Relaxed structures from a DFT study of interstitial F in amorphous In-Ga-Zn oxide (In:Ga:Zn = 1:1:2)

They can include metastable forms and reference structures, such as a clean host or a free molecule. Learned potentials proposed many of the starting structures, and made any amorphous part.

A periodic cell (FGa18In18O90Zn36, charge -1), relaxed in r2SCAN:
163
Lattice="12.801 0 0 0 12.801 0 0 0 12.801" pbc="T T T"
O 10.513 6.323 0.121
Zn 1.34 7.135 0.092
In 4.08 8.555 0.104
O 2.113 3.469 0.204
O 3.594 0.415 0.4
O 8.688 11.589 0.445
O 8.803 2.073 0.516
Zn 3.527 4.734 0.571
O 10.279 8.967 0.596
O 5.459 10.228 0.644
O 6.102 2.446 0.681
Zn 12.009 5.213 0.707
O 2.193 9.211 0.779
Zn 0.576 2.534 0.94
O 7.546 4.947 0.953
O 11.047 0.307 1.245
Zn 5.156 0.944 1.398
O 0.161 11.039 1.362
Ga 7.624 3.182 1.506
O 11.833 3.523 1.477
O 0.393 6.478 1.573
Zn 9.577 7.403 1.622
O 7.638 7.782 1.693
Zn 11.342 9.955 1.754
In 10.42 2.138 1.948
Ga 2.625 0.509 1.967
O 0.888 0.946 1.992
O 4.839 7.848 1.978
O 4.691 4.727 2.15
Zn 6.349 9.553 2.209
In 6.268 6.178 2.276
Zn 8.919 11.678 2.32
Ga 12.34 12.539 2.541
O 2.986 11.591 2.605
O 3.724 1.797 2.702
In 1.575 10.032 2.711
O 8.943 3.296 2.837
O 5.687 12.647 2.948
O 10.558 6.5 3.015
Ga 12.348 7.016 3.081
O 12.463 8.907 3.084
O 7.833 10.314 3.173
O 10.735 11.335 3.189
Ga 4.452 3.316 3.317
O 8.433 0.432 3.503
O 11.447 1.188 3.696
Ga 4.235 8.309 3.679
Ga 4.396 11.573 3.803
O 6.204 2.7 3.886
O 7.557 5.521 3.925
O 5.173 9.893 3.913
In 9.672 4.857 4.04
O 0.518 11.608 4.029
Ga 6.718 0.875 4.074
O 2.489 8.662 4.078
O 5.072 6.864 4.409
O 11.615 3.971 4.609
O 0.345 6.445 4.621
In 11.848 10.179 4.725
In 10.049 0.079 4.786
O 3.53 3.99 4.794
Ga 8.153 9.792 4.811
Ga 12.336 2.317 4.863
O 9.938 9.221 4.939
O 1.292 1.782 5.059
Zn 7.022 3.928 5.172
Zn 6.78 6.673 5.269
O 3.479 12.152 5.292
Zn 1.589 12.581 5.402
Zn 4.267 5.557 5.641
In 1.504 7.721 5.744
O 6.195 0.358 5.796
O 8.812 3.687 5.844
O 10.137 6.166 5.826
O 7.701 8.224 5.822
Ga 2.424 2.985 5.885
In 12.251 5.282 6.128
Ga 9.598 7.841 6.069
O 11.021 11.56 6.111
O 0.162 9.225 6.188
O 8.971 0.639 6.442
O 11.58 1.749 6.476
O 6.094 5.243 6.491
O 7.923 10.715 6.495
Zn 4.359 0.356 6.626
O 3.092 6.681 6.679
O 1.198 3.989 6.891
Ga 7.475 12.549 6.932
O 3.63 2.184 7.01
Zn 9.734 2.353 6.969
Zn 9.398 4.954 7.208
Zn 9.853 10.5 7.302
O 0.374 6.688 7.45
Zn 6.852 9.291 7.419
O 1.024 12.263 7.373
Zn 0.87 10.387 7.536
Zn 11.853 12.766 7.46
O 11.187 4.388 7.746
O 10.055 8.533 7.718
Zn 12.58 2.825 7.904
Zn 3.724 7.907 8.012
Zn 1.851 5.43 8.152
Zn 6.561 5.952 8.243
Zn 11.923 7.899 8.245
O 2.45 9.468 8.237
O 5.115 9.337 8.293
O 4.331 12.729 8.503
O 8.384 5.431 8.718
O 7.292 7.944 8.727
O 7.432 12.496 8.735
O 10.447 11.566 8.793
O 9.475 2.155 8.909
O 12.3 1.048 9.031
In 3.743 2.253 9.042
O 12.651 9.535 9.091
In 3.757 10.824 9.263
Zn 1.113 0.082 9.444
Zn 9.191 0.214 9.353
O 2.55 6.792 9.404
O 2.862 4.178 9.644
O 5.22 6.31 9.62
In 9.129 7.503 9.575
O 12.787 3.633 9.687
Zn 8.583 3.679 9.654
Zn 11.565 5.105 9.707
O 11.138 6.929 9.846
Zn 5.971 0.21 9.878
In 1.654 8.549 10.01
Ga 11.301 10.456 9.996
O 5.4 2.05 10.248
In 5.77 8.448 10.177
O 2.355 1.379 10.309
In 11.175 2.233 10.428
Ga 3.627 5.69 10.576
O 1.963 11.432 10.604
O 10.063 9.239 10.662
O 10.206 4.079 10.843
O 3.676 9.065 10.779
O 4.864 11.636 10.872
In 1.425 3.212 11.093
O 7.369 3.99 11.13
O 9.925 0.56 11.166
Zn 6.34 5.75 11.309
O 8.161 6.801 11.334
O 7.246 9.733 11.358
Zn 3.272 12.785 11.439
O 12.034 11.252 11.46
Ga 5.866 3.026 11.718
O 0.38 8.423 11.68
O 6.909 0.085 11.781
O 4.757 4.53 11.768
F 0.274 5.36 11.765
Zn 11.226 7.821 11.777
O 12.641 1.816 11.921
O 5.682 7.472 12.058
Ga 6.227 11.169 12.086
In 9.016 5.072 12.229
Zn 9.192 10.102 12.165
Zn 11.669 0.13 12.27
O 3.043 6.456 12.279
In 0.977 10.446 12.302
Ga 8.575 0.466 12.441
Zn 7.406 8.145 12.634

A periodic cell (FGa18In18O90Zn36, charge -1), relaxed in HSE06:
163
Lattice="12.801 0 0 0 12.801 0 0 0 12.801" pbc="T T T"
Zn 1.306 7.053 0.035
O 10.484 6.321 0.12
In 4.073 8.553 0.103
O 2.084 3.496 0.171
O 3.585 0.426 0.407
O 8.817 2.051 0.522
O 8.72 11.591 0.456
Zn 3.533 4.72 0.564
O 10.28 8.963 0.602
O 5.476 10.205 0.632
O 6.126 2.438 0.669
Zn 11.974 5.225 0.742
O 2.222 9.266 0.771
Zn 0.57 2.533 0.925
O 7.556 4.942 0.94
O 11.069 0.322 1.251
Zn 5.142 0.97 1.411
O 0.16 11.042 1.357
Ga 7.65 3.18 1.476
O 11.824 3.515 1.464
O 0.378 6.492 1.574
Zn 9.565 7.398 1.622
O 7.622 7.764 1.691
Zn 11.339 9.967 1.757
Ga 2.622 0.519 1.972
O 0.89 0.958 1.998
In 10.426 2.138 1.95
O 4.831 7.824 1.963
O 4.697 4.716 2.155
Zn 6.336 9.539 2.219
In 6.267 6.162 2.269
Zn 8.885 11.67 2.339
Ga 12.347 12.547 2.54
O 2.966 11.609 2.62
O 3.712 1.825 2.688
In 1.571 10.038 2.694
O 8.948 3.298 2.825
O 10.555 6.487 3.01
O 5.663 12.664 2.968
Ga 12.339 7.028 3.079
O 12.456 8.916 3.088
O 7.821 10.293 3.197
O 10.723 11.34 3.192
Ga 4.451 3.32 3.34
O 8.411 0.416 3.527
O 11.436 1.195 3.706
Ga 4.217 8.3 3.652
Ga 4.379 11.575 3.806
O 6.178 2.691 3.94
O 7.553 5.516 3.917
O 5.136 9.889 3.889
In 9.668 4.852 4.04
O 2.474 8.652 4.04
O 0.509 11.617 4.019
Ga 6.702 0.873 4.097
O 5.063 6.875 4.401
O 11.609 3.974 4.619
O 0.332 6.445 4.613
In 11.853 10.194 4.718
In 10.047 0.073 4.774
O 3.526 3.993 4.813
Ga 8.169 9.789 4.829
Ga 12.327 2.32 4.871
O 9.949 9.229 4.963
O 1.283 1.794 5.072
Zn 7.021 3.936 5.188
Zn 6.775 6.68 5.246
O 3.477 12.155 5.299
Zn 1.587 12.585 5.4
Zn 4.26 5.578 5.639
In 1.49 7.725 5.709
O 6.201 0.348 5.818
O 8.815 3.693 5.848
O 10.136 6.171 5.817
O 7.711 8.219 5.823
Ga 2.419 2.988 5.899
In 12.249 5.286 6.122
Ga 9.603 7.841 6.077
O 0.202 9.254 6.149
O 11.026 11.569 6.097
O 8.978 0.629 6.427
O 11.582 1.763 6.484
O 6.089 5.265 6.487
O 7.928 10.709 6.505
Zn 4.363 0.35 6.638
O 3.075 6.716 6.658
O 1.198 4.001 6.894
Ga 7.49 12.544 6.935
O 3.615 2.178 7.028
Zn 9.728 2.34 6.962
Zn 9.417 4.959 7.205
Zn 9.877 10.501 7.296
O 0.36 6.702 7.425
Zn 6.858 9.284 7.427
O 1.017 12.253 7.379
Zn 0.879 10.373 7.541
Zn 11.861 12.782 7.456
O 10.055 8.528 7.721
O 11.204 4.412 7.754
Zn 12.575 2.846 7.918
Zn 3.707 7.926 8.003
Zn 1.84 5.458 8.135
Zn 6.57 5.944 8.246
Zn 11.916 7.881 8.274
O 5.121 9.329 8.304
O 2.462 9.489 8.266
O 4.34 12.709 8.511
O 8.391 5.425 8.712
O 7.294 7.942 8.74
O 7.453 12.508 8.733
O 10.473 11.56 8.792
O 9.493 2.157 8.907
O 12.315 1.067 9.034
In 3.764 2.262 9.046
O 12.661 9.518 9.094
Zn 9.214 0.213 9.35
In 3.774 10.821 9.278
Zn 1.131 0.081 9.426
O 2.545 6.797 9.4
O 2.869 4.17 9.645
O 5.218 6.298 9.617
In 9.121 7.516 9.585
O 12.788 3.643 9.717
Zn 8.591 3.677 9.653
Zn 11.546 5.1 9.73
Zn 5.983 0.202 9.878
O 11.111 6.925 9.857
In 1.677 8.558 10.021
Ga 11.318 10.448 9.995
O 5.413 2.049 10.242
In 5.765 8.431 10.175
O 2.38 1.373 10.292
In 11.185 2.23 10.432
Ga 3.624 5.683 10.567
O 1.973 11.428 10.619
O 10.071 9.243 10.659
O 3.688 9.059 10.779
O 10.201 4.06 10.859
O 4.875 11.63 10.877
In 1.442 3.166 11.071
O 7.371 3.987 11.126
O 9.936 0.565 11.168
Zn 6.329 5.742 11.302
O 8.148 6.798 11.324
O 7.252 9.715 11.361
Zn 3.28 12.77 11.448
O 12.05 11.246 11.455
Ga 5.875 3.025 11.712
O 0.401 8.432 11.674
O 6.935 0.053 11.775
O 4.758 4.515 11.764
F 0.224 5.455 11.778
Zn 11.227 7.823 11.784
O 12.653 1.802 11.906
O 5.661 7.467 12.043
Ga 6.236 11.149 12.078
In 9.006 5.084 12.207
Zn 9.197 10.096 12.171
Zn 11.671 0.121 12.271
O 3.044 6.443 12.263
In 0.981 10.443 12.305
Ga 8.589 0.453 12.442
Zn 7.378 8.128 12.633
